Relaxed structures: Cd3In3P3Se2S

Hydrostatic pressure was applied to Cd3In3P3Se2S. The atoms and the lattice relaxed at each pressure.

Cd3In3P3Se2S (Cm), at 0.5 GPa, relaxed in HSE06:
{"group": "Cm", "cell": {"a": 7.272, "b": 12.597, "c": 7.341, "beta": 109.27}, "sites": [["Cd", "2a", 0.4928, 0.5, 0.0056], ["Cd", "4b", 0.0066, 0.3394, 0.0065], ["In", "2a", 0.4962, 0, 0.4898], ["In", "4b", 0.4939, 0.3331, 0.481], ["P", "2a", 0.1246, 0, 0.3725], ["P", "4b", 0.124, 0.3346, 0.3727], ["S", "2a", 0.1197, 0.5, 0.8575], ["Se", "4b", 0.1202, 0.1674, 0.8616]]}

Cd3In3P3Se2S (Cm), at 0.5 GPa, relaxed in PBEsol:
{"group": "Cm", "cell": {"a": 7.224, "b": 12.514, "c": 7.283, "beta": 109.29}, "sites": [["Cd", "2a", 0.0077, 0, 0.9947], ["Cd", "4b", 0.4933, 0.1603, 0.9937], ["In", "2a", 0.0039, 0.5, 0.5104], ["In", "4b", 0.006, 0.1669, 0.5189], ["P", "2a", 0.3759, 0.5, 0.6292], ["P", "4b", 0.3765, 0.1654, 0.6288], ["S", "2a", 0.3797, 0, 0.1409], ["Se", "4b", 0.3792, 0.3325, 0.1365]]}

Cd3In3P3Se2S (Cm), at 0.5 GPa, relaxed in r2SCAN:
{"group": "Cm", "cell": {"a": 7.267, "b": 12.589, "c": 7.34, "beta": 109.26}, "sites": [["Cd", "2a", 0.0072, 0, 0.9939], ["Cd", "4b", 0.4931, 0.1605, 0.9929], ["In", "2a", 0.0039, 0.5, 0.5107], ["In", "4b", 0.0061, 0.1669, 0.519], ["P", "2a", 0.3756, 0.5, 0.6281], ["P", "4b", 0.3761, 0.1655, 0.6278], ["S", "2a", 0.3803, 0, 0.1426], ["Se", "4b", 0.3797, 0.3326, 0.1381]]}

Cd3In3P3Se2S (Cm), at 1 GPa, relaxed in HSE06:
{"group": "Cm", "cell": {"a": 7.252, "b": 12.563, "c": 7.322, "beta": 109.27}, "sites": [["Cd", "2a", 0.0072, 0, 0.9944], ["Cd", "4b", 0.4934, 0.1606, 0.9935], ["In", "2a", 0.0038, 0.5, 0.5103], ["In", "4b", 0.0061, 0.1669, 0.519], ["P", "2a", 0.3754, 0.5, 0.6276], ["P", "4b", 0.376, 0.1654, 0.6273], ["S", "2a", 0.3803, 0, 0.1425], ["Se", "4b", 0.3798, 0.3326, 0.1384]]}

Cd3In3P3Se2S (Cm), at 1 GPa, relaxed in PBEsol:
{"group": "Cm", "cell": {"a": 7.205, "b": 12.482, "c": 7.266, "beta": 109.29}, "sites": [["Cd", "2a", 0.4923, 0.5, 0.0053], ["Cd", "4b", 0.0068, 0.3397, 0.0064], ["In", "2a", 0.4961, 0, 0.4896], ["In", "4b", 0.494, 0.3331, 0.4811], ["P", "2a", 0.1241, 0, 0.3708], ["P", "4b", 0.1235, 0.3346, 0.3712], ["S", "2a", 0.1203, 0.5, 0.859], ["Se", "4b", 0.1208, 0.1675, 0.8635]]}

Cd3In3P3Se2S (Cm), at 1 GPa, relaxed in r2SCAN:
{"group": "Cm", "cell": {"a": 7.248, "b": 12.556, "c": 7.322, "beta": 109.26}, "sites": [["Cd", "2a", 0.0073, 0, 0.9938], ["Cd", "4b", 0.4931, 0.1604, 0.9929], ["In", "2a", 0.004, 0.5, 0.5107], ["In", "4b", 0.0061, 0.1669, 0.519], ["P", "2a", 0.3756, 0.5, 0.6281], ["P", "4b", 0.3761, 0.1654, 0.6278], ["S", "2a", 0.3803, 0, 0.1427], ["Se", "4b", 0.3797, 0.3326, 0.1381]]}

Cd3In3P3Se2S (Cm), at 1.5 GPa, relaxed in HSE06:
{"group": "Cm", "cell": {"a": 7.234, "b": 12.531, "c": 7.304, "beta": 109.27}, "sites": [["Cd", "2a", 0.0072, 0, 0.9943], ["Cd", "4b", 0.4934, 0.1605, 0.9935], ["In", "2a", 0.0038, 0.5, 0.5103], ["In", "4b", 0.006, 0.1669, 0.519], ["P", "2a", 0.3754, 0.5, 0.6276], ["P", "4b", 0.376, 0.1654, 0.6273], ["S", "2a", 0.3802, 0, 0.1425], ["Se", "4b", 0.3798, 0.3326, 0.1383]]}

Cd3In3P3Se2S (Cm), at 1.5 GPa, relaxed in PBEsol:
{"group": "Cm", "cell": {"a": 7.187, "b": 12.45, "c": 7.248, "beta": 109.29}, "sites": [["Cd", "2a", 0.0077, 0, 0.9947], ["Cd", "4b", 0.4932, 0.1602, 0.9936], ["In", "2a", 0.0039, 0.5, 0.5104], ["In", "4b", 0.006, 0.1669, 0.5189], ["P", "2a", 0.3759, 0.5, 0.6293], ["P", "4b", 0.3765, 0.1654, 0.6288], ["S", "2a", 0.3797, 0, 0.141], ["Se", "4b", 0.3792, 0.3325, 0.1364]]}

Cd3In3P3Se2S (Cm), at 1.5 GPa, relaxed in r2SCAN:
{"group": "Cm", "cell": {"a": 7.23, "b": 12.524, "c": 7.304, "beta": 109.25}, "sites": [["Cd", "2a", 0.4927, 0.5, 0.0062], ["Cd", "4b", 0.007, 0.3396, 0.0071], ["In", "2a", 0.496, 0, 0.4893], ["In", "4b", 0.4939, 0.3331, 0.4809], ["P", "2a", 0.1244, 0, 0.3718], ["P", "4b", 0.1239, 0.3346, 0.3722], ["S", "2a", 0.1197, 0.5, 0.8573], ["Se", "4b", 0.1203, 0.1674, 0.8619]]}
